Relaxed point defects in CaTa4O11 (P6322)

Each is one defect in a periodic cell, named by the atoms that it adds and removes. Nearby atoms may have rearranged, and its site needn't be the most stable one. Unless it was free, the lattice is the bulk crystal's, which may come from another functional.

Ge in place of one Ta atom (Ca6GeO66Ta23, charge -1), loosely relaxed in r2SCAN:
96
Lattice="9.3324 5.388 0 0 10.7761 0 0 0 12.2868" pbc="T T T"
Ta 1.068 1.886 0.01
Ta 0.916 5.388 0
O 4.719 5.389 -0.001
Ta 6.976 5.389 -0.001
O 2.369 6.737 0.025
O 8.437 6.799 0.007
Ta 4.22 7.413 0.001
O 5.415 9.385 0.019
Ge 4.149 10.776 -0.001
O 7.738 10.776 0.003
Ta 7.341 12.728 0.004
O 3.075 9.12 0.342
O 0.015 3.601 0.43
O 6.177 3.572 0.471
O 1.494 1.993 1.929
O 4.087 3.081 1.937
O 0.619 5.686 1.915
O 6.803 5.695 1.932
O 4.607 7.442 1.924
O 1.007 8.453 1.903
O 7.218 8.461 1.929
O 3.799 11.057 1.857
O 7.745 12.791 1.928
Ca 3.126 9.007 3.014
Ta 3.145 12.503 3
Ca 0.022 3.581 3.067
Ca 6.212 3.592 3.06
Ta 0.023 7.189 3.074
Ta 6.218 7.203 3.073
O 2.123 3.023 4.216
O 5.636 5.688 4.231
O 7.817 7.428 4.23
O 1.601 7.451 4.238
O 5.212 8.451 4.239
O 2.55 11.036 4.212
O 8.766 11.069 4.227
O 4.718 12.788 4.209
O 8.337 13.84 4.224
O 0.009 3.588 5.713
O 6.231 14.366 5.713
O 3.122 8.981 5.756
O 0.772 1.316 6.13
Ta 2.011 3.451 6.106
O 3.892 4.054 6.125
O 1.58 5.388 6.142
Ta 5.352 5.39 6.143
O 7.799 5.389 6.142
Ta 8.227 7.323 6.144
Ta 2.254 10.777 6.142
O 4.701 10.777 6.141
Ta 8.472 10.778 6.144
O 7.002 12.101 6.132
Ta 5.113 12.712 6.12
Ta 8.23 14.238 6.139
O 3.885 6.71 6.156
Ta 2.009 7.332 6.177
Ta 5.117 8.849 6.163
O 7.007 9.444 6.151
O 0.778 9.452 6.153
O 3.122 12.569 6.528
O 0.009 7.186 6.571
O 6.231 7.185 6.569
O 1.604 3.327 8.046
O 5.21 13.102 8.044
O 5.636 5.087 8.054
O 8.336 7.714 8.06
O 2.125 7.754 8.066
O 4.721 8.765 8.073
O 2.551 10.514 8.072
O 8.766 10.482 8.059
O 7.819 14.126 8.052
Ta 0.026 3.586 9.211
Ca 0.022 7.194 9.22
Ca 6.213 7.182 9.224
Ta 6.219 14.347 9.211
Ta 3.146 9.049 9.283
Ca 3.127 12.545 9.264
O 4.088 7.692 10.344
O 1.008 2.316 10.379
O 4.606 3.334 10.359
O 0.619 5.087 10.37
O 6.801 5.077 10.354
O 1.498 8.782 10.352
O 7.747 8.76 10.357
O 3.798 10.496 10.427
O 7.215 13.086 10.35
O 0.011 7.174 11.842
O 6.181 7.205 11.814
O 3.075 12.436 11.947
Ta 4.217 3.363 12.279
O 2.376 4.051 12.261
Ta 7.342 8.831 12.279
Ta 1.071 8.88 12.271
O 1.2 10.772 12.285
O 5.42 12.16 12.262
O 8.435 14.739 12.276

Ge in place of one Ta atom (Ca6GeO66Ta23, charge +1), loosely relaxed in r2SCAN:
96
Lattice="9.3324 5.388 0 0 10.7761 0 0 0 12.2868" pbc="T T T"
Ta 0.792 5.384 0.001
O 2.287 6.698 0.008
Ta 4.12 7.251 0.004
Ta 1.102 8.867 0.003
Ta 7.4 8.861 0.011
O 5.663 10.058 0.016
O 1.43 10.773 -0.001
Ge 3.73 10.769 0
O 7.969 10.781 -0.001
O 8.496 14.819 0.028
O 3.159 9.031 0.34
O 6.131 14.206 0.337
O 9.33 8.936 0.444
O 3.682 11.041 1.826
O 1.505 2.022 1.905
O 4.117 3.037 1.883
O 0.61 5.678 1.928
O 6.72 5.651 1.884
O 4.586 7.461 1.893
O 1.046 8.435 1.894
O 7.2 8.464 1.914
O 7.773 12.822 1.902
Ta 3.124 12.521 3.027
Ca 0.011 3.578 3.111
Ta 0.026 7.182 3.094
Ta 6.189 7.195 3.076
Ca 3.128 8.993 3.078
Ca 6.221 14.344 3.091
O 2.126 3.027 4.205
O 5.626 5.686 4.221
O 1.602 7.441 4.242
O 7.798 7.41 4.21
O 5.206 8.436 4.231
O 2.552 11.05 4.214
O 8.749 11.078 4.228
O 4.715 12.788 4.2
O 8.338 13.833 4.231
O 0.002 3.589 5.69
O 3.116 8.979 5.74
O 6.226 14.365 5.706
O 0.77 1.322 6.123
Ta 2.004 3.454 6.111
O 3.888 4.05 6.122
O 1.574 5.387 6.143
Ta 5.347 5.388 6.142
O 7.791 5.389 6.141
Ta 8.219 7.322 6.133
O 6.997 9.438 6.139
Ta 2.243 10.776 6.145
O 4.695 10.777 6.143
Ta 8.454 10.777 6.144
O 6.992 12.106 6.144
Ta 5.104 12.712 6.118
Ta 8.224 14.238 6.149
O 3.881 6.713 6.162
Ta 2.003 7.324 6.173
Ta 5.107 8.847 6.166
O 0.774 9.449 6.163
O 3.117 12.569 6.549
O 0.003 7.185 6.594
O 6.225 7.184 6.575
O 1.602 3.335 8.044
O 5.628 5.089 8.062
O 2.126 7.748 8.079
O 8.335 7.719 8.054
O 4.719 8.762 8.084
O 2.552 10.498 8.073
O 8.748 10.471 8.058
O 5.209 13.118 8.053
O 7.801 14.145 8.07
Ta 0.026 3.59 9.192
Ta 6.195 3.58 9.207
Ca 0.013 7.195 9.178
Ca 6.219 7.206 9.189
Ca 3.13 12.553 9.208
Ta 3.127 9.025 9.259
O 1.039 2.332 10.389
O 4.597 3.3 10.396
O 0.607 5.09 10.359
O 6.717 5.128 10.401
O 4.111 7.721 10.396
O 7.765 8.733 10.387
O 1.509 8.753 10.38
O 7.213 13.097 10.366
O 3.689 10.503 10.458
O 0.009 7.226 11.836
O 3.155 12.51 11.944
O 6.121 7.363 11.959
Ta 1.099 1.905 12.281
Ta 4.124 3.508 12.279
O 2.289 4.063 12.273
O 4.66 5.383 12.284
Ta 7.063 5.39 12.285
O 8.494 6.727 12.255
O 5.682 11.551 12.283
Ta 7.408 12.709 12.274

Ge in place of one Ta atom (Ca6GeO66Ta23, charge +3), loosely relaxed in r2SCAN:
96
Lattice="9.3324 5.388 0 0 10.7761 0 0 0 12.2868" pbc="T T T"
Ta 1.248 2.113 0.006
O 2.382 3.964 0.026
Ta 6.971 5.299 0.037
Ta 1 5.388 0.021
O 8.911 6.257 0.046
O 2.443 6.707 0.031
Ta 0.963 8.788 0
Ta 7.263 8.997 0.013
O 7.622 10.84 0.014
O 5.426 12.198 -0.001
Ta 7.354 12.762 0.01
O 8.401 14.649 0.005
O 2.978 9.098 0.347
O 9.312 8.962 0.368
O 6.165 3.564 0.539
O 3.382 10.278 1.188
O 1.52 1.998 1.949
O 4.084 2.878 1.899
O 0.566 5.661 1.88
O 6.856 5.699 1.935
O 4.639 7.498 1.884
O 1.006 8.425 1.895
O 7.237 8.482 1.884
O 7.736 12.793 1.934
Ta 6.246 7.204 3.094
Ca 9.255 9.026 3.094
Ta 9.309 12.559 3.103
Ca 6.243 14.37 3.141
Ca 3.097 8.878 3.188
Ta 2.993 2.027 3.259
O 2.625 11.109 4.101
O 2.082 3.297 4.227
O 5.632 5.71 4.23
O 1.584 7.397 4.233
O 7.824 7.459 4.221
O 5.239 8.456 4.222
O 8.741 11.069 4.238
O 8.338 13.837 4.24
O 4.694 12.906 4.26
O 0.021 3.615 5.747
O 6.235 3.623 5.749
O 3.125 9.01 5.658
O 0.818 1.356 6.093
O 7.884 5.421 6.14
Ta 8.246 7.346 6.149
Ta 5.124 8.838 6.145
O 0.835 9.438 6.117
Ta 2.301 10.81 6.134
O 4.651 10.784 6.135
O 6.978 12.065 6.145
Ta 8.249 14.299 6.147
O 3.836 4.157 6.179
O 1.541 5.449 6.219
Ta 5.309 5.419 6.153
O 3.884 6.8 6.159
Ta 1.974 7.393 6.16
O 7.008 9.44 6.16
Ta 8.471 10.792 6.175
Ta 5.154 12.7 6.155
Ta 1.988 3.537 6.263
O 3.128 1.849 6.543
O 6.248 7.182 6.576
O 9.315 12.608 6.6
O 2.533 10.487 8.029
O 1.619 3.406 8.126
O 5.649 5.105 8.063
O 8.363 7.724 8.074
O 2.107 7.764 8.092
O 4.71 8.746 8.061
O 8.737 10.491 8.104
O 5.213 13.125 8.057
O 7.83 14.156 8.067
Ca 3.114 1.802 9.143
Ca 0 7.19 9.179
Ca 6.25 7.169 9.17
Ta 3.143 8.988 9.214
Ta 6.241 14.369 9.189
Ta 9.297 8.995 9.251
O 3.818 10.566 10.27
O 1.011 2.331 10.39
O 4.619 3.311 10.387
O 0.606 5.089 10.433
O 6.797 5.071 10.397
O 4.145 7.736 10.391
O 7.743 8.731 10.417
O 1.553 8.795 10.442
O 7.223 13.101 10.377
O 0.026 7.13 11.873
Ge 4.301 10.856 11.948
O 3.112 12.411 11.912
O 6.4 7.16 11.961
O 5.364 9.372 12.154
Ta 4.266 3.322 12.266
O 4.741 5.369 12.28
Ta 4.32 7.3 12.283
O 0.844 10.884 12.257

Ge in place of one Ta atom (Ca6GeO66Ta23, atomic moments summing to 0.9 μB), loosely relaxed in r2SCAN:
96
Lattice="9.3324 5.388 0 0 10.7761 0 0 0 12.2868" pbc="T T T"
Ta 1.094 1.882 0.003
Ta 0.787 5.386 0.002
O 4.636 5.387 0
Ta 7.016 5.391 0
O 2.302 6.711 0.016
Ta 4.122 7.303 0.004
O 5.562 9.625 0.001
O 1.255 10.774 -0.001
Ge 4.053 10.778 -0.001
O 7.909 10.773 0.001
Ta 7.375 12.742 0.001
O 8.452 14.779 0.014
O 3.123 9.097 0.323
O 6.137 14.298 0.388
O 0.012 3.56 0.451
O 3.765 11.044 1.845
O 1.503 1.995 1.922
O 4.107 3.05 1.901
O 0.617 5.686 1.931
O 6.734 5.667 1.907
O 4.596 7.477 1.894
O 1.033 8.448 1.897
O 7.225 8.439 1.926
O 7.763 12.818 1.917
Ca 3.128 9.004 3.049
Ta 3.14 12.498 3.008
Ca 0.019 3.576 3.088
Ta 0.031 7.191 3.087
Ta 6.201 7.203 3.073
Ca 6.214 14.355 3.082
O 2.132 3.023 4.208
O 5.627 5.689 4.227
O 7.801 7.415 4.222
O 1.602 7.452 4.245
O 5.204 8.442 4.235
O 2.551 11.039 4.212
O 8.758 11.08 4.23
O 4.718 12.787 4.204
O 8.338 13.84 4.23
O 0.004 3.588 5.695
O 6.227 14.366 5.707
O 3.119 8.98 5.752
O 0.771 1.318 6.119
Ta 2.007 3.451 6.101
O 3.89 4.05 6.122
O 1.575 5.387 6.143
Ta 5.348 5.389 6.142
O 7.794 5.389 6.142
Ta 8.223 7.321 6.138
O 7.001 9.443 6.143
Ta 2.248 10.776 6.144
O 4.698 10.778 6.143
Ta 8.463 10.778 6.144
O 6.997 12.107 6.141
Ta 5.108 12.715 6.118
Ta 8.226 14.237 6.146
O 3.881 6.709 6.162
Ta 2.006 7.328 6.183
Ta 5.112 8.85 6.166
O 0.776 9.451 6.164
O 3.119 12.568 6.536
O 0.006 7.186 6.591
O 6.226 7.186 6.576
O 1.604 3.325 8.04
O 5.628 5.087 8.058
O 8.337 7.713 8.054
O 2.131 7.753 8.076
O 4.719 8.764 8.08
O 2.549 10.51 8.075
O 8.757 10.471 8.057
O 5.206 13.112 8.051
O 7.803 14.14 8.061
Ta 0.033 3.582 9.198
Ca 0.019 7.198 9.2
Ca 6.212 7.195 9.2
Ca 3.129 12.546 9.234
Ta 6.204 14.35 9.211
Ta 3.14 9.051 9.278
O 1.029 2.32 10.386
O 4.6 3.297 10.391
O 0.614 5.084 10.356
O 6.734 5.11 10.381
O 4.105 7.718 10.381
O 7.761 8.729 10.368
O 1.504 8.777 10.363
O 3.765 10.507 10.439
O 7.227 13.113 10.357
O 0.008 7.211 11.834
O 6.131 7.259 11.905
O 3.122 12.456 11.961
Ta 4.126 3.467 12.279
O 2.308 4.064 12.265
O 8.449 6.77 12.272
Ta 7.385 8.812 12.282
Ta 1.091 8.888 12.281
O 5.565 11.921 12.28

Ge in place of one Ta atom (Ca6GeO66Ta23, charge +2, atomic moments summing to 0.8 μB), loosely relaxed in r2SCAN:
96
Lattice="9.3324 5.388 0 0 10.7761 0 0 0 12.2868" pbc="T T T"
Ta 0.817 5.39 0.002
O 4.688 5.39 0.001
Ta 7.063 5.38 0
O 2.291 6.724 -0.001
Ta 4.146 7.256 0.003
Ta 1.118 8.816 0.005
Ta 7.479 8.809 0.006
O 1.487 10.775 -0.001
O 7.982 10.773 0.004
O 8.52 14.807 0.02
O 6.152 14.19 0.334
O 3.151 9.008 0.363
O 0.033 3.555 0.485
O 3.668 11.051 1.79
O 1.52 2.019 1.898
O 4.133 3.028 1.871
O 0.616 5.691 1.921
O 6.738 5.659 1.881
O 4.602 7.469 1.885
O 1.031 8.429 1.895
O 7.16 8.512 1.9
O 7.754 12.801 1.906
Ta 3.132 12.526 3.038
Ca 0.021 3.589 3.123
Ta 0.031 7.179 3.115
Ta 6.188 7.195 3.092
Ca 3.133 8.984 3.084
Ca 6.228 14.347 3.097
O 2.136 3.032 4.195
O 5.623 5.688 4.218
O 1.605 7.435 4.243
O 7.806 7.412 4.193
O 5.208 8.432 4.234
O 2.564 11.048 4.207
O 8.752 11.075 4.226
O 4.725 12.785 4.194
O 8.345 13.835 4.236
O 0.009 3.588 5.687
O 3.121 8.979 5.736
O 6.23 14.365 5.71
O 0.772 1.315 6.111
Ta 2.011 3.459 6.103
O 3.894 4.049 6.116
O 1.578 5.388 6.142
Ta 5.353 5.389 6.142
O 7.793 5.385 6.145
Ta 8.225 7.321 6.128
O 7.004 9.435 6.137
Ta 2.247 10.776 6.141
O 4.7 10.776 6.141
Ta 8.456 10.777 6.142
O 6.999 12.108 6.147
Ta 5.108 12.711 6.113
O 3.887 6.714 6.169
Ta 2.009 7.327 6.18
Ta 5.113 8.848 6.17
O 0.781 9.441 6.173
Ta 8.226 14.232 6.157
O 3.119 12.57 6.544
O 0.009 7.182 6.6
O 6.231 7.182 6.577
O 1.608 3.34 8.04
O 8.347 7.716 8.048
O 5.623 5.083 8.068
O 2.137 7.746 8.089
O 4.726 8.767 8.088
O 2.565 10.502 8.074
O 8.751 10.475 8.058
O 5.206 13.116 8.051
O 7.807 14.134 8.094
Ta 0.033 3.598 9.17
Ta 6.188 3.576 9.192
Ca 0.022 7.183 9.164
Ca 6.228 7.201 9.184
Ta 3.132 9.028 9.248
Ca 3.129 12.567 9.199
O 1.033 2.345 10.391
O 4.601 3.306 10.4
O 0.607 5.083 10.367
O 6.737 5.107 10.406
O 4.14 7.751 10.412
O 7.757 8.742 10.376
O 1.521 8.753 10.384
O 7.15 13.026 10.387
O 3.656 10.506 10.493
O 0.024 7.222 11.798
O 3.144 12.555 11.924
O 6.156 7.345 11.957
O 5.668 10.039 12.24
Ta 1.11 1.951 12.279
Ta 4.142 3.527 12.28
O 2.301 4.08 12.276
O 8.516 6.743 12.263
Ge 3.436 10.785 12.285
O 5.619 11.394 12.27
Ta 7.468 12.721 12.276
